Relaxed point defects in WN2 (P6422)

Each is one defect in a periodic cell, named by the atoms that it adds and removes. Nearby atoms may have rearranged, and its site needn't be the most stable one. Unless it was free, the lattice is the bulk crystal's, which may come from another functional.

As in place of one W atom (AsN36W17, charge +1), loosely relaxed in r2SCAN:
54
Lattice="8.7116 5.0296 0 0 10.0593 0 0 0 12.7831" pbc="T T T"
W 8.644 10.104 0.079
N 4.581 10.551 0.377
N 4.788 3.67 0.804
N 6.81 5.945 1.086
N 7.536 8.95 1.06
N 1.691 9.016 1.053
N 0.977 6.087 1.215
W 4.475 12.238 1.804
W 7.252 7.476 2.125
W 1.372 7.625 2.19
N 2.996 2.521 2.83
N 5.82 12.07 3.015
N 0.032 2.106 3.149
N 2.886 7.329 3.234
N 5.839 7.835 3.237
N 8.627 13.087 3.289
W 1.572 2.474 4.096
W 4.351 7.552 4.318
W 7.196 12.541 4.278
N 1.223 3.957 5.163
N 1.897 11.132 5.236
N 7.77 11.106 5.312
N 6.662 3.863 5.4
N 4.631 6.069 5.398
N 4.046 9.023 5.396
W 0.184 4.998 6.334
W 2.903 10.079 6.385
W 5.693 5.032 6.493
N 1.269 6.051 7.424
N 1.794 8.995 7.403
N 7.838 8.957 7.432
N 3.903 11.158 7.496
N 4.598 4.027 7.601
N 6.694 6.177 7.582
W 1.567 7.542 8.507
W 4.312 2.51 8.616
W 7.227 7.636 8.598
N 0.041 7.828 9.51
N 5.839 12.149 9.599
N 8.643 7.152 9.682
N 3.027 7.501 9.705
N 2.9 2.758 9.782
N 5.813 8.184 9.753
W 7.283 12.642 10.619
W 1.372 2.472 10.8
W 4.373 7.97 10.883
N 6.807 4.192 11.515
N 0.985 4.016 11.809
N 7.624 11.284 11.813
N 1.671 1.046 11.908
N 4.707 6.496 11.888
As 1.638 9.335 12.084
N 4.622 9.684 12.384
W 5.745 5.075 12.7

As in place of one W atom (AsN36W17, charge +3), loosely relaxed in r2SCAN:
54
Lattice="8.7116 5.0296 0 0 10.0593 0 0 0 12.7831" pbc="T T T"
N 5.176 10.174 0.334
N 1.864 8.879 0.769
N 4.654 4.003 1.031
N 6.839 6.038 0.998
N 7.61 8.968 1.047
N 4.816 10.969 1.032
N 1.023 6.021 1.14
W 1.506 7.545 2.039
W 7.274 7.489 2.102
W 4.458 2.65 2.211
N 2.99 7.157 3.038
N 0.011 1.996 3.138
N 2.889 2.78 3.095
N 5.872 7.885 3.217
N 0.145 8.051 3.219
N 5.848 12.556 3.33
W 1.421 2.434 4.232
W 4.378 7.47 4.23
W 7.44 12.773 4.347
N 0.964 3.887 5.257
N 4.726 5.974 5.268
N 3.935 8.902 5.3
N 1.809 11.062 5.316
N 7.716 11.224 5.312
N 7.093 4.123 5.465
W 8.666 10.026 6.348
W 5.792 5.034 6.445
W 2.86 9.969 6.367
N 4.745 3.85 7.403
N 1.094 5.971 7.422
N 1.754 8.884 7.39
N 7.532 9.03 7.437
N 3.905 11.006 7.477
N 6.61 6.206 7.629
W 1.363 7.457 8.466
W 4.282 12.493 8.5
W 7.064 7.686 8.597
N 2.776 2.836 9.51
N 8.576 12.872 9.471
N 8.539 7.258 9.64
N 5.685 12.055 9.646
N 2.799 7.145 9.657
N 5.576 8.176 9.689
W 1.368 2.436 10.624
W 7.166 12.526 10.619
W 4.155 7.699 10.703
N 6.716 4.002 11.614
N 1.765 10.928 11.582
N 7.643 11.117 11.725
N 1.087 3.872 11.769
N 4.64 6.319 11.763
As 2.386 9.4 12.011
W 5.737 5.09 12.703
W 0.009 4.983 12.777

As in place of one W atom (AsN36W17, atomic moments summing to 0.7 μB), loosely relaxed in r2SCAN:
54
Lattice="8.7116 5.0296 0 0 10.0593 0 0 0 12.7831" pbc="T T T"
W 8.629 10.088 0.075
N 4.515 10.574 0.374
N 4.799 3.642 0.77
N 7.525 8.924 1.033
N 6.807 5.917 1.14
N 1.632 9.002 1.061
N 0.96 6.056 1.234
W 4.491 12.149 1.734
W 7.248 7.458 2.122
W 1.351 7.607 2.191
N 3.003 2.442 2.787
N 5.84 12.016 2.977
N 0.045 2.113 3.142
N 2.878 7.33 3.228
N 5.839 7.834 3.244
N 8.608 13.069 3.291
W 1.595 2.472 4.071
W 4.345 7.554 4.307
W 7.173 12.512 4.264
N 1.257 3.966 5.158
N 1.906 11.135 5.228
N 7.795 11.108 5.323
N 6.64 3.854 5.383
N 4.621 6.065 5.384
N 4.043 9.021 5.395
W 0.225 5.01 6.347
W 2.911 10.089 6.383
W 5.688 5.036 6.477
N 1.808 9.017 7.419
N 7.857 8.975 7.439
N 1.297 6.067 7.454
N 3.928 11.161 7.488
N 4.595 4.032 7.588
N 6.68 6.201 7.56
W 4.317 2.518 8.613
W 1.595 7.576 8.55
W 7.22 7.654 8.596
N 0.062 7.862 9.542
N 5.848 12.185 9.592
N 8.644 7.158 9.653
N 2.895 2.761 9.768
N 3.034 7.618 9.763
N 5.852 8.219 9.801
W 7.288 12.661 10.636
W 1.366 2.466 10.788
W 4.425 8.049 10.968
N 6.829 4.197 11.524
N 0.976 4.001 11.803
N 7.626 11.285 11.82
N 1.622 1.033 11.885
N 4.746 6.508 11.917
As 1.651 9.321 12.087
N 4.48 9.646 12.357
W 5.731 5.064 12.717

As in place of one W atom (AsN36W17, charge +2, atomic moments summing to 0.7 μB), loosely relaxed in r2SCAN:
54
Lattice="8.7116 5.0296 0 0 10.0593 0 0 0 12.7831" pbc="T T T"
W 8.617 10.128 0.065
N 4.547 10.473 0.314
N 4.817 3.639 0.845
N 7.534 8.944 1.033
N 6.835 5.936 1.124
N 1.624 9.11 1.109
N 0.949 6.126 1.199
W 4.478 12.196 1.814
W 7.262 7.49 2.134
W 1.36 7.637 2.198
N 3.02 2.507 2.841
N 5.826 11.998 3.007
N 0.046 2.159 3.169
N 2.894 7.329 3.199
N 5.845 7.863 3.236
N 8.637 13.058 3.313
W 1.593 2.49 4.112
W 4.351 7.56 4.3
W 7.194 12.487 4.283
N 1.29 3.986 5.173
N 1.88 11.143 5.259
N 7.813 11.098 5.34
N 4.649 6.068 5.367
N 4.017 9.02 5.384
N 6.637 13.875 5.362
W 0.246 5.001 6.352
W 5.702 5.014 6.449
W 2.89 10.079 6.392
N 7.905 8.915 7.406
N 1.795 8.993 7.43
N 1.31 6.059 7.47
N 6.785 6.121 7.503
N 3.897 11.162 7.498
N 4.603 4.03 7.567
W 1.571 7.558 8.548
W 7.298 7.566 8.528
W 4.3 2.525 8.6
N 0.019 7.827 9.505
N 8.703 7.11 9.63
N 5.816 12.164 9.591
N 5.863 8.08 9.688
N 2.904 2.786 9.791
N 3.008 7.607 9.813
W 7.261 12.638 10.612
W 1.372 2.526 10.787
W 4.481 7.92 10.859
N 6.831 4.179 11.542
N 0.947 4.083 11.74
N 7.566 11.282 11.815
N 4.769 6.439 11.867
N 1.653 1.156 11.999
As 1.21 9.528 12.237
N 4.552 9.62 12.309
W 5.772 5.046 12.741

As in place of one W atom (AsN72W35, charge -1), relaxed in r2SCAN:
108
Lattice="11.6154 0 -6.3915 -5.8077 10.0593 -6.3915 5.8077 10.0593 6.3915" pbc="T T T"
W 7.293 7.604 -10.757
N 5.796 7.967 -9.697
N 5.789 12.203 -9.565
W 4.393 7.573 -8.579
W 7.259 12.579 -8.513
N 10.544 6.044 -7.548
N 4.789 6.116 -7.501
N 4.036 9.035 -7.501
N 9.781 8.984 -7.453
N 1.845 11.112 -7.479
N 7.633 11.115 -7.451
N 10.506 16.138 -7.474
N 6.885 3.967 -7.442
N -1.887 9.035 -7.393
N 6.913 14.054 -7.447
W 5.798 5.036 -6.401
As -2.911 10.055 -6.393
W 2.941 10.057 -6.429
W 8.721 10.061 -6.393
W 5.809 15.098 -6.387
N -3.935 9.034 -5.394
N 1.898 8.978 -5.351
N -1.908 11.069 -5.364
N 4.009 11.112 -5.356
N 4.73 14.021 -5.35
N 9.751 1.055 -5.301
N 4.696 3.988 -5.344
N 10.534 3.97 -5.343
N 1.087 6.085 -5.308
N 6.864 6.087 -5.322
N 7.658 9.003 -5.314
N 9.785 11.143 -5.342
N 10.587 14.056 -5.299
N 6.812 16.172 -5.276
W 4.348 2.519 -4.272
W 10.154 2.526 -4.26
W 1.479 7.547 -4.26
W 7.258 7.542 -4.259
W 13.05 7.535 -4.288
W -1.492 12.478 -4.316
W 4.347 12.569 -4.281
W 10.169 12.595 -4.26
W 7.206 17.631 -4.2
N -2.885 7.203 -3.264
N 2.858 12.939 -3.257
N 5.817 2.148 -3.213
N 2.902 2.863 -3.183
N 8.706 2.944 -3.197
N 2.917 7.138 -3.176
N 8.706 7.131 -3.194
N 14.499 7.142 -3.215
N 5.811 7.931 -3.185
N 11.599 7.932 -3.216
N 0.024 7.969 -3.205
N -0.017 12.078 -3.244
N 5.793 12.194 -3.192
N 11.621 12.189 -3.195
N -2.919 12.924 -3.223
N 8.706 12.984 -3.197
N 8.7 17.242 -3.189
N 14.552 12.929 -3.142
N 2.877 17.251 -3.126
N 5.8 18.042 -3.094
W -1.444 7.546 -2.166
W 1.409 12.535 -2.183
W 1.48 2.422 -2.081
W 7.261 2.528 -2.13
W 4.365 7.536 -2.107
W 10.157 7.544 -2.135
W 7.247 12.594 -2.13
W 13.067 12.564 -2.11
W 4.311 17.661 -2.028
N 6.893 3.98 -1.052
N 10.539 6.09 -1.065
N 3.984 9.007 -1.063
N 9.769 9.011 -1.084
N 1.824 11.111 -1.076
N 1.012 14.012 -1.135
N 6.845 14.06 -1.092
N 1.895 1.019 -1.024
N 1.07 3.908 -1.037
N 4.736 6.091 -1.019
N 15.526 8.982 -1.042
N 7.62 11.137 -1.048
N 13.391 11.106 -1.029
N 4.677 16.181 -0.956
W -0.008 5.009 -0.04
W 5.804 5.008 0.034
W 2.898 10.062 -0.005
W 8.696 10.06 -0.003
W 14.473 10.055 0.035
W 0.007 15.101 -0.037
W 5.793 15.099 0.032
N 4.733 3.896 1.025
N 1.052 6.09 1.021
N 1.117 16.19 0.951
N 1.823 8.996 1.051
N 7.648 8.972 1.056
N 13.392 9.024 1.109
N 3.963 11.109 1.075
N 9.776 11.114 1.063
N 4.798 14 1.127
N 6.852 6.048 1.16
W 7.245 7.544 2.168
W 4.39 12.53 2.179
N 5.777 7.97 3.206
N 5.814 12.07 3.242
W 4.322 7.547 4.261
